Relaxed structures: P-6m2 GaSe(0001) on P-3m1 Tm2O2S(0001)

1 cell of GaSe(0001) on 1 of Tm2O2S(0001), with [11-20] along [11-20]; the film is strained by −1.5% and −1.5% in the plane and +1.1% along its normal. The learned potential PET-MAD placed the film on the substrate, for up to three pairs of terminations. DFT then relaxed up to 6 Å on each side of the interface, with the rest of the substrate held and the rest of the film rigid, and the same atoms of each slab alone.

The interface (8 Ga, 6 O, 3 S, 8 Se and 6 Tm atoms), relaxed in r2SCAN+rVV10:
31
Lattice="3.7054 0 0 -1.8527 3.209 0 0 0 64" pbc="T T F"
O -0.001 2.14 6.971
Tm 1.851 1.07 7.592
S 3.704 0.001 9.491
Tm -0.002 2.139 11.38
O 1.853 1.07 12
O 0 2.139 13.674
Tm 1.853 1.07 14.239
S 0 0 16.074
Tm 0 2.139 17.909
O 1.853 1.07 18.474
O 0 2.14 20.149
Tm 1.852 1.07 20.715
S 3.704 0.001 22.559
Tm -0.002 2.14 24.402
O 1.851 1.071 24.985
Se -0.008 2.146 27.725
Ga 1.844 1.076 28.895
Ga 1.844 1.076 31.33
Se -0.009 2.146 32.513
Se 1.839 1.073 35.816
Ga 3.692 0.004 36.998
Ga 3.696 0.013 39.434
Se 1.843 1.083 40.616
Se -0.017 2.153 43.918
Ga 1.836 1.083 45.102
Ga 1.844 1.077 47.533
Se -0.009 2.146 48.718
Se 1.839 1.073 52.021
Ga 3.692 0.003 53.203
Ga 3.689 0.004 55.641
Se 1.837 1.075 56.825

The slab of P-3m1 Tm2O2S(0001) alone (6 O, 3 S and 6 Tm atoms), relaxed in r2SCAN+rVV10:
15
Lattice="3.7054 0 0 -1.8527 3.209 0 0 0 32" pbc="T T F"
O -0.001 2.14 6.872
Tm 1.851 1.07 7.493
S 3.704 0.001 9.392
Tm -0.002 2.139 11.282
O 1.853 1.07 11.901
O 0 2.139 13.575
Tm 1.853 1.07 14.14
S 0 0 15.975
Tm 0 2.139 17.811
O 1.853 1.07 18.375
O 0 2.139 20.051
Tm 1.852 1.07 20.616
S 0 0 22.457
Tm -0.001 2.14 24.297
O 1.852 1.07 24.885

The strained slab of P-6m2 GaSe(0001) alone (8 Ga and 8 Se atoms), relaxed in r2SCAN+rVV10:
16
Lattice="3.7054 0 0 -1.8527 3.209 0 0 0 43.2" pbc="T T F"
Se -0.014 2.151 7.042
Ga 1.837 1.081 8.225
Ga 1.84 1.078 10.663
Se -0.013 2.148 11.847
Se 1.834 1.076 15.15
Ga 3.687 0.006 16.332
Ga 3.691 0.015 18.767
Se 1.839 1.086 19.949
Se -0.021 2.155 23.251
Ga 1.832 1.085 24.435
Ga 1.839 1.079 26.867
Se -0.013 2.148 28.051
Se 1.834 1.076 31.354
Ga 3.688 0.006 32.536
Ga 3.684 0.007 34.974
Se 1.832 1.077 36.158

The interface (8 Ga, 6 O, 3 S, 8 Se and 6 Tm atoms), relaxed in r2SCAN+rVV10:
31
Lattice="3.7054 0 0 -1.8527 3.209 0 0 0 64" pbc="T T F"
O -0.001 2.14 6.969
Tm 1.851 1.07 7.59
S 3.704 0.001 9.49
Tm -0.002 2.139 11.379
O 1.853 1.07 11.999
O 0 2.139 13.672
Tm 1.853 1.07 14.237
S 0 0 16.072
Tm 0 2.139 17.908
O 1.853 1.07 18.473
O 0.001 2.14 20.148
Tm 1.853 1.07 20.713
S 0.002 0.001 22.558
Tm 0.003 2.14 24.401
O 1.856 1.071 24.983
Se 0.013 2.146 27.726
Ga 1.865 1.076 28.895
Ga 1.867 1.076 31.329
Se 0.014 2.146 32.509
Se 0.007 0.006 35.811
Ga 0.007 2.145 36.995
Ga 0.014 2.139 39.427
Se 0.015 0 40.611
Se 0.009 2.136 43.914
Ga 1.862 1.067 45.096
Ga 1.867 1.076 47.531
Se 0.014 2.146 48.714
Se 0.007 0.006 52.016
Ga 0.008 2.146 53.198
Ga 0.003 2.149 55.635
Se 0.004 0.01 56.819

The strained slab of P-6m2 GaSe(0001) alone (8 Ga and 8 Se atoms), relaxed in r2SCAN+rVV10:
16
Lattice="3.7054 0 0 -1.8527 3.209 0 0 0 43.2" pbc="T T F"
Se 0.021 2.149 7.043
Ga 1.872 1.079 8.227
Ga 1.875 1.077 10.665
Se 0.022 2.147 11.847
Se 0.015 0.007 15.149
Ga 0.015 2.146 16.333
Ga 0.022 2.14 18.765
Se 0.023 0.001 19.949
Se 0.017 2.137 23.252
Ga 1.87 1.068 24.434
Ga 1.874 1.077 26.869
Se 0.022 2.147 28.052
Se 0.015 0.007 31.354
Ga 0.016 2.147 32.536
Ga 0.011 2.15 34.973
Se 0.012 0.011 36.157
